Relaxed crystal structures

Tl6O2Se (P31m), relaxed in r2SCAN+rVV10:
{"group": "P31m", "cell": {"a": 6.462, "c": 6.373}, "sites": [["Tl", "3c", 0.3371, 0, 0], ["Tl", "3c", 0.5733, 0, 0.4843], ["O", "2b", "1/3", "2/3", 0.209], ["Se", "1a", 0, 0, 0.3442]]}

Ga2OSe2 (Cm), relaxed in r2SCAN+rVV10:
{"group": "Cm", "cell": {"a": 6.462, "b": 3.805, "c": 9.203, "beta": 103.57}, "sites": [["Ga", "2a", 0.0659, 0, 0.1976], ["Ga", "2a", 0.9385, 0, 0.8151], ["Se", "2a", 0.4395, 0, 0.3208], ["Se", "2a", 0.2297, 0, 0.692], ["O", "2a", 0.9372, 0, 0.0063]]}

Pb2OSe (Pmmn), relaxed in r2SCAN+rVV10:
{"group": "Pmmn", "origin": 1, "cell": {"a": 4.238, "b": 4.204, "c": 11.372}, "sites": [["O", "2a", 0, 0, -0.001], ["Pb", "2b", 0, 0.5, 0.0953], ["Se", "2a", 0, 0, 0.3851], ["Pb", "2a", 0, 0, 0.6336]]}

Pb2OSe (P4/nmm), relaxed in r2SCAN+rVV10:
{"group": "P4/nmm", "origin": 1, "cell": {"a": 4.161, "c": 11.722}, "sites": [["O", "2a", 0, 0, 0], ["Pb", "2c", 0, 0.5, 0.0951], ["Se", "2c", 0, 0.5, 0.4063], ["Pb", "2c", 0, 0.5, 0.6446]]}

Pb4OSe3 (Pmmn), relaxed in r2SCAN+rVV10:
{"group": "Pmmn", "origin": 1, "cell": {"a": 4.295, "b": 4.298, "c": 23.589}, "sites": [["O", "2a", 0, 0, -0.0004], ["Pb", "2b", 0, 0.5, 0.0442], ["Se", "2a", 0, 0, 0.1781], ["Pb", "2a", 0, 0, 0.3012], ["Se", "2a", 0, 0, 0.4377], ["Pb", "2a", 0, 0, 0.5636], ["Se", "2a", 0, 0, 0.7005], ["Pb", "2a", 0, 0, 0.8232]]}

Sn4OSe3 (Pmn21), relaxed in r2SCAN+rVV10:
{"group": "Pmn2_1", "cell": {"a": 4.101, "b": 22.73, "c": 4.247}, "sites": [["Sn", "2a", 0, 0.9323, 0.08], ["Se", "2a", 0, 0.0524, 0.0224], ["Sn", "2a", 0, 0.1926, 0.4392], ["Se", "2a", 0, 0.3129, 0.4938], ["Sn", "2a", 0, 0.6736, 0.4496], ["Se", "2a", 0, 0.7935, 0.494], ["Sn", "2a", 0, 0.4555, 0.023], ["O", "2a", 0, 0.4983, 0.4989]]}

Pb2OSe (P21/m), relaxed in r2SCAN+rVV10:
{"group": "P2_1/m", "cell": {"a": 4.841, "b": 3.973, "c": 10.21, "beta": 81.87}, "sites": [["Pb", "2e", 0.776, 0.75, 0.4086], ["Pb", "2e", 0.3306, 0.25, 0.1852], ["Se", "2e", 0.2719, 0.25, 0.8829], ["O", "2e", 0.5292, 0.25, 0.3977]]}

Sb2OSe2 (C2), relaxed in vdW-DF-cx:
{"group": "C2", "cell": {"a": 6.755, "b": 3.965, "c": 8.765, "beta": 104.46}, "sites": [["O", "2a", 0, 0, 0], ["Sb", "4c", 0.9059, 0.3698, 0.1549], ["Se", "4c", 0.2897, 0.4312, 0.3468]]}

Sb2OSe2 (P21/m), relaxed in vdW-DF-cx:
{"group": "P2_1/m", "cell": {"a": 4.09, "b": 3.917, "c": 14.066, "beta": 91.1}, "sites": [["O", "2e", 0.7247, 0.25, -0.0024], ["Sb", "2e", 0.3283, 0.25, 0.0877], ["Sb", "2e", 0.2916, 0.25, 0.6325], ["Se", "2e", 0.2518, 0.25, 0.3911], ["Se", "2e", 0.2475, 0.25, 0.8148]]}

Pb4OSe3 (P4/nmm), relaxed in r2SCAN+rVV10:
{"group": "P4/nmm", "origin": 1, "cell": {"a": 4.281, "c": 23.966}, "sites": [["O", "2a", 0, 0, 0], ["Pb", "2c", 0, 0.5, 0.0435], ["Pb", "2c", 0, 0.5, 0.1854], ["Se", "2c", 0, 0.5, 0.3079], ["Pb", "2c", 0, 0.5, 0.438], ["Se", "2c", 0, 0.5, 0.5645], ["Pb", "2c", 0, 0.5, 0.6966], ["Se", "2c", 0, 0.5, 0.8227]]}

Pb4OSe3 (P21/m), relaxed in r2SCAN+rVV10:
{"group": "P2_1/m", "cell": {"a": 4.299, "b": 4.283, "c": 23.856, "beta": 94.95}, "sites": [["O", "2e", 0.7456, 0.25, 0.0004], ["Pb", "2e", 0.2778, 0.25, 0.0439], ["Pb", "2e", 0.0796, 0.25, 0.1815], ["Se", "2e", 0.1516, 0.25, 0.3043], ["Pb", "2e", 0.2176, 0.25, 0.4372], ["Se", "2e", 0.2816, 0.25, 0.5637], ["Pb", "2e", 0.3538, 0.25, 0.6979], ["Se", "2e", 0.4126, 0.25, 0.8229]]}

Pb4OSe3 (Pmmn), relaxed in r2SCAN:
{"group": "Pmmn", "origin": 1, "cell": {"a": 4.318, "b": 4.32, "c": 24.092}, "sites": [["O", "2a", 0, 0, -0.0003], ["Pb", "2b", 0, 0.5, 0.0433], ["Se", "2a", 0, 0, 0.1821], ["Pb", "2a", 0, 0, 0.3026], ["Se", "2a", 0, 0, 0.4388], ["Pb", "2a", 0, 0, 0.562], ["Se", "2a", 0, 0, 0.6986], ["Pb", "2a", 0, 0, 0.8186]]}

La2O2Se (P-3m1), relaxed in vdW-DF-cx:
{"group": "P-3m1", "cell": {"a": 4.055, "c": 7.112}, "sites": [["La", "2d", "1/3", "2/3", 0.2876], ["O", "2d", "1/3", "2/3", 0.6245], ["Se", "1a", 0, 0, 0]]}
